Relaxed structures: Fm-3m MnS(100) on R-3c Al2O3(11-23)

3 cells of MnS(100) on 2 of Al2O3(11-23), with [03-1] along [3-2-1-1]; the film is strained by +4.1% and −1.9% in the plane and −0.4% along its normal. The learned potential PET-MAD placed the film on the substrate, for up to three pairs of terminations. DFT then relaxed up to 6 Å on each side of the interface, with the rest of the substrate held and the rest of the film rigid, and the same atoms of each slab alone.

The interface (64 Al, 42 Mn, 96 O and 42 S atoms), relaxed in r2SCAN+rVV10:
244
Lattice="-2.9097 7.9246 0 -10.229 0 0 0 0 48" pbc="T T F"
Al -5.813 0.337 7.273
Al -0.699 0.337 7.273
O -7.489 0.616 7.283
O -2.375 0.616 7.283
O -6.798 3.357 7.442
O -1.683 3.357 7.442
O -11.247 5.739 7.467
O -6.132 5.739 7.467
O -9.153 3.881 7.554
O -4.039 3.881 7.554
Al -7.748 4.957 7.627
Al -2.634 4.957 7.627
O -8.63 6.601 7.7
O -3.515 6.601 7.7
O -9.819 1.463 7.78
O -4.705 1.463 7.78
Al -8.183 2.3 7.767
Al -3.068 2.3 7.767
Al -10.634 4.222 8.458
Al -5.519 4.222 8.458
Al -10.568 6.993 8.481
Al -5.453 6.993 8.481
O -7.453 4.918 9.451
O -2.339 4.918 9.451
Al -9.975 1.388 9.641
Al -4.86 1.388 9.641
O -8.221 2.165 9.609
O -3.106 2.165 9.609
O -11.852 7.645 9.589
O -6.737 7.645 9.589
O -6.328 0.231 9.713
O -1.214 0.231 9.713
O -9.946 5.72 9.755
O -4.831 5.72 9.755
Al -8.204 6.515 9.834
Al -3.09 6.515 9.834
O -10.776 3.009 9.928
O -5.661 3.009 9.928
Al -7.439 3.528 10.596
Al -2.324 3.528 10.596
Al -7.76 0.737 10.825
Al -2.645 0.737 10.825
O -9.59 1.24 11.489
O -4.476 1.24 11.489
O -8.905 4.016 11.647
O -3.791 4.016 11.647
Al -10.02 5.634 11.648
Al -4.905 5.634 11.648
O -8.23 6.443 11.647
O -3.115 6.443 11.647
O -7.023 2.07 11.881
O -1.909 2.07 11.881
Al -10.348 2.879 11.881
Al -5.233 2.879 11.881
O -11.462 4.497 11.881
O -6.348 4.497 11.881
O -10.787 7.27 12.05
O -5.673 7.27 12.05
Al -12.577 7.768 12.688
Al -7.463 7.768 12.688
Al -7.79 5.013 12.921
Al -2.676 5.013 12.921
O -9.58 5.512 13.559
O -4.466 5.512 13.559
O -5.995 0.361 13.728
O -0.881 0.361 13.728
Al -7.11 1.978 13.729
Al -1.996 1.978 13.729
O -10.435 2.788 13.728
O -5.32 2.788 13.728
O -8.553 0.841 13.962
O -3.438 0.841 13.962
O -12.138 6.339 13.962
O -7.023 6.339 13.962
Al -10.348 7.148 13.961
Al -5.233 7.148 13.961
O -7.878 3.615 14.131
O -2.763 3.615 14.131
Al -9.668 4.113 14.769
Al -4.553 4.113 14.769
Al -9.995 1.358 15.002
Al -4.881 1.358 15.002
O -6.671 1.856 15.639
O -1.556 1.856 15.639
O -11.11 4.63 15.808
O -5.995 4.63 15.808
Al -12.225 6.247 15.809
Al -7.11 6.247 15.809
O -10.435 7.057 15.808
O -5.32 7.057 15.808
O -9.228 2.683 16.043
O -4.114 2.683 16.043
Al -7.438 3.492 16.042
Al -2.323 3.492 16.042
O -8.553 5.11 16.043
O -3.438 5.11 16.043
O -12.992 7.884 16.212
O -7.878 7.884 16.212
Al -6.758 0.457 16.85
Al -1.643 0.457 16.85
Al -9.995 5.627 17.082
Al -4.881 5.627 17.082
O -11.785 6.125 17.72
O -6.671 6.125 17.72
O -8.2 0.974 17.889
O -3.086 0.974 17.889
Al -9.315 2.592 17.89
Al -4.201 2.592 17.89
O -7.525 3.401 17.889
O -2.411 3.401 17.889
O -10.755 1.461 18.115
O -5.641 1.461 18.115
O -9.216 6.943 18.107
O -4.102 6.943 18.107
Al -12.544 7.77 18.127
Al -7.429 7.77 18.127
O -10.081 4.224 18.298
O -4.967 4.224 18.299
Al -11.877 4.732 18.945
Al -6.763 4.732 18.945
Al -7.086 1.976 19.161
Al -1.972 1.976 19.161
O -8.883 2.462 19.838
O -3.769 2.462 19.838
Al -9.279 6.845 19.932
Al -4.164 6.845 19.932
O -8.201 5.24 20.006
O -3.086 5.24 20.006
O -12.642 7.679 19.975
O -7.528 7.679 19.975
O -6.323 3.29 20.226
O -1.209 3.29 20.226
Al -9.662 4.093 20.213
Al -4.548 4.093 20.213
O -10.739 5.728 20.193
O -5.625 5.728 20.193
O -7.123 0.567 20.299
O -2.009 0.567 20.299
Al -9.022 1.103 21.097
Al -3.908 1.103 21.097
Al -12.112 6.29 21.287
Al -6.998 6.29 21.287
O -8.843 6.763 21.944
O -3.728 6.763 21.944
Al -6.805 0.451 22.103
Al -1.69 0.451 22.102
Al -6.374 3.216 22.104
Al -1.259 3.216 22.104
O -9.816 4.035 22.071
O -4.702 4.035 22.071
O -10.463 1.537 22.178
O -5.348 1.537 22.178
O -11.351 7.604 22.21
O -6.236 7.604 22.209
O -7.783 2.049 22.346
O -2.669 2.049 22.346
O -7.156 4.862 22.522
O -2.041 4.862 22.522
Al -8.86 5.237 22.87
Al -3.746 5.237 22.87
Mn -9.155 1.976 23.921
Mn -4.041 1.977 23.921
S -6.218 2.739 24.983
S -1.103 2.739 24.983
S -9.146 5.614 25.036
S -4.032 5.614 25.036
Mn -11.665 5.279 25.215
Mn -6.551 5.279 25.215
S -11.73 7.918 25.259
S -6.616 7.918 25.259
Mn -6.307 0.24 25.464
Mn -1.193 0.24 25.465
Mn -8.87 0.249 27.741
Mn -3.756 0.249 27.741
Mn -6.345 2.822 27.664
Mn -1.23 2.822 27.664
S -11.61 5.396 27.703
S -6.496 5.396 27.703
S -6.284 0.088 27.829
S -1.169 0.088 27.829
S -8.92 2.796 27.784
S -3.805 2.796 27.784
Mn -9.047 5.298 27.82
Mn -3.933 5.298 27.82
S -8.829 0.134 30.314
Mn -6.272 0.134 30.314
S -3.715 0.134 30.314
Mn -1.157 0.134 30.314
Mn -8.947 2.776 30.314
S -6.389 2.776 30.314
Mn -3.832 2.776 30.314
S -1.275 2.776 30.314
Mn -11.621 5.417 30.314
S -9.064 5.417 30.314
Mn -6.507 5.417 30.314
S -3.95 5.417 30.314
Mn -8.841 0.145 32.876
S -6.283 0.145 32.876
Mn -3.726 0.145 32.876
S -1.169 0.145 32.876
S -8.958 2.787 32.876
Mn -6.401 2.787 32.876
S -3.844 2.787 32.876
Mn -1.286 2.787 32.876
S -11.633 5.429 32.876
Mn -9.076 5.429 32.876
S -6.518 5.429 32.876
Mn -3.961 5.429 32.876
S -8.852 0.157 35.439
Mn -6.295 0.157 35.439
S -3.738 0.157 35.439
Mn -1.18 0.157 35.439
Mn -8.97 2.798 35.439
S -6.412 2.798 35.439
Mn -3.855 2.798 35.439
S -1.298 2.798 35.439
Mn -11.644 5.44 35.439
S -9.087 5.44 35.439
Mn -6.53 5.44 35.439
S -3.973 5.44 35.439
S -6.293 0.159 37.998
S -1.179 0.159 37.996
S -8.968 2.8 37.996
S -3.854 2.8 37.998
S -11.643 5.442 37.998
S -6.528 5.442 37.996
Mn -8.85 0.156 38.076
Mn -3.736 0.155 38.075
Mn -6.41 2.798 38.076
Mn -1.296 2.797 38.075
Mn -9.085 5.439 38.075
Mn -3.97 5.439 38.076
Mn -6.293 0.154 40.499
Mn -1.178 0.155 40.498
Mn -8.967 2.797 40.498
Mn -3.853 2.796 40.499
Mn -11.642 5.437 40.499
Mn -6.527 5.439 40.498
S -8.851 0.158 40.681
S -3.737 0.158 40.682
S -6.411 2.8 40.681
S -1.297 2.8 40.682
S -9.086 5.441 40.682
S -3.971 5.441 40.681

The strained slab of Fm-3m MnS(100) alone (42 Mn and 42 S atoms), relaxed in r2SCAN+rVV10:
84
Lattice="-2.9097 7.9246 0 -10.229 0 0 0 0 28.8" pbc="T T F"
S -8.811 0.141 6.634
S -3.697 0.141 6.634
S -6.371 2.782 6.634
S -1.257 2.782 6.634
S -9.046 5.424 6.634
S -3.931 5.424 6.634
Mn -6.235 0.108 6.833
Mn -1.12 0.108 6.833
Mn -8.909 2.749 6.833
Mn -3.795 2.749 6.833
Mn -11.584 5.391 6.833
Mn -6.47 5.391 6.833
Mn -8.842 0.163 9.203
Mn -3.728 0.163 9.203
Mn -6.403 2.805 9.203
Mn -1.288 2.805 9.203
Mn -9.078 5.446 9.203
Mn -3.963 5.446 9.203
S -6.277 0.151 9.295
S -1.162 0.151 9.295
S -8.951 2.793 9.295
S -3.837 2.793 9.295
S -11.626 5.434 9.295
S -6.512 5.434 9.295
S -8.821 0.141 11.837
Mn -6.264 0.141 11.837
S -3.707 0.141 11.837
Mn -1.149 0.141 11.837
Mn -8.939 2.783 11.837
S -6.382 2.783 11.837
Mn -3.824 2.783 11.837
S -1.267 2.783 11.837
Mn -11.614 5.424 11.837
S -9.056 5.424 11.837
Mn -6.499 5.424 11.837
S -3.942 5.424 11.837
Mn -8.833 0.152 14.4
S -6.276 0.152 14.4
Mn -3.718 0.152 14.4
S -1.161 0.152 14.4
S -8.95 2.794 14.4
Mn -6.393 2.794 14.4
S -3.836 2.794 14.4
Mn -1.278 2.794 14.4
S -11.625 5.436 14.4
Mn -9.068 5.436 14.4
S -6.511 5.436 14.4
Mn -3.953 5.436 14.4
S -8.844 0.164 16.962
Mn -6.287 0.164 16.962
S -3.73 0.164 16.962
Mn -1.173 0.164 16.962
Mn -8.962 2.805 16.962
S -6.404 2.805 16.962
Mn -3.847 2.805 16.962
S -1.29 2.805 16.962
Mn -11.637 5.447 16.962
S -9.079 5.447 16.962
Mn -6.522 5.447 16.962
S -3.965 5.447 16.962
S -6.285 0.166 19.521
S -1.171 0.166 19.52
S -8.96 2.807 19.52
S -3.846 2.807 19.521
S -11.635 5.449 19.521
S -6.52 5.449 19.52
Mn -8.842 0.163 19.599
Mn -3.728 0.162 19.599
Mn -6.402 2.805 19.599
Mn -1.288 2.804 19.599
Mn -9.077 5.446 19.599
Mn -3.962 5.446 19.599
Mn -6.285 0.161 22.022
Mn -1.17 0.162 22.022
Mn -8.959 2.804 22.022
Mn -3.845 2.803 22.022
Mn -11.634 5.444 22.022
Mn -6.519 5.445 22.022
S -8.843 0.165 22.204
S -3.729 0.165 22.205
S -6.403 2.807 22.204
S -1.289 2.807 22.205
S -9.079 5.448 22.205
S -3.964 5.448 22.204
